Relaxed structures: P63/mmc Ti3Al(0001) on P-6m2 WC(11-20)

1 cell of Ti3Al(0001) on 2 of WC(11-20), with [2-1-10] along [0001]; the film is strained by +1.2% and −1.3% in the plane and +0.1% along its normal. The learned potential PET-MAD placed the film on the substrate, for up to three pairs of terminations. DFT then relaxed up to 6 Å on each side of the interface, with the rest of the substrate held and the rest of the film rigid, and the same atoms of each slab alone.

The interface (5 Al, 16 C, 15 Ti and 16 W atoms), relaxed in r2SCAN+rVV10:
52
Lattice="-5.6658 0 0 -2.8329 -5.0315 0 0 0 34.56" pbc="T T F"
C -7.081 -4.07 6.693
C -4.248 -4.07 6.693
W -5.666 -2.609 6.661
W -2.833 -2.609 6.661
W -5.665 -5.025 7.958
W -2.832 -5.025 7.958
C -4.25 -1.667 7.989
C -1.417 -1.667 7.989
C -7.084 -4.196 9.458
C -4.251 -4.196 9.458
W -5.666 -2.506 9.459
W -2.833 -2.506 9.459
C -4.252 -1.681 10.908
C -1.419 -1.681 10.908
W -5.665 0 10.903
W -2.832 0 10.903
C -7.083 -4.184 12.353
C -4.25 -4.184 12.35
W -5.666 -2.509 12.368
W -2.834 -2.51 12.368
W -5.665 -5.024 13.784
W -2.833 -5.024 13.784
C -4.25 -1.676 13.832
C -1.417 -1.678 13.828
C -7.082 -4.187 15.244
C -4.249 -4.169 15.235
W -5.668 -2.499 15.316
W -2.831 -2.5 15.316
W -5.673 -0.022 16.62
W -2.826 -0.022 16.62
C -1.417 -1.707 16.839
C -4.249 -1.671 16.872
Ti -5.682 -2.707 18.221
Ti -2.816 -2.705 18.223
Al -1.417 -0.261 18.848
Ti -4.248 -0.346 18.869
Ti -4.251 -3.55 20.938
Al -7.083 -3.516 20.901
Ti -5.706 -1.053 21.015
Ti -2.792 -1.053 21.018
Ti -5.691 -2.665 23.249
Ti -2.815 -2.673 23.249
Al -1.418 -0.151 23.248
Ti -4.243 -0.085 23.249
Al -7.084 -3.507 25.535
Ti -4.254 -3.57 25.587
Ti -5.679 -0.999 25.591
Ti -2.824 -1.001 25.59
Ti -5.75 -2.703 27.82
Ti -2.76 -2.703 27.814
Ti -4.254 -0.03 27.816
Al -1.423 -0.148 27.919

The strained slab of P63/mmc Ti3Al(0001) alone (5 Al and 15 Ti atoms), relaxed in r2SCAN+rVV10:
20
Lattice="-5.6658 0 0 -2.8329 -5.0315 0 0 0 22.4" pbc="T T F"
Al -1.417 -0.006 6.539
Ti -7.083 -4.949 6.643
Ti -5.698 -2.533 6.645
Ti -2.8 -2.536 6.653
Al -7.081 -3.361 8.906
Ti -4.249 -3.435 8.855
Ti -5.676 -0.85 8.858
Ti -2.821 -0.856 8.858
Ti -7.075 -4.965 11.199
Ti -5.69 -2.514 11.199
Ti -2.815 -2.522 11.2
Al -1.418 -0.001 11.199
Al -7.083 -3.357 13.486
Ti -4.254 -3.419 13.537
Ti -2.824 -0.85 13.54
Ti -5.678 -0.848 13.542
Ti -7.086 -4.91 15.767
Ti -5.75 -2.552 15.77
Ti -2.759 -2.552 15.764
Al -4.255 -5.029 15.87
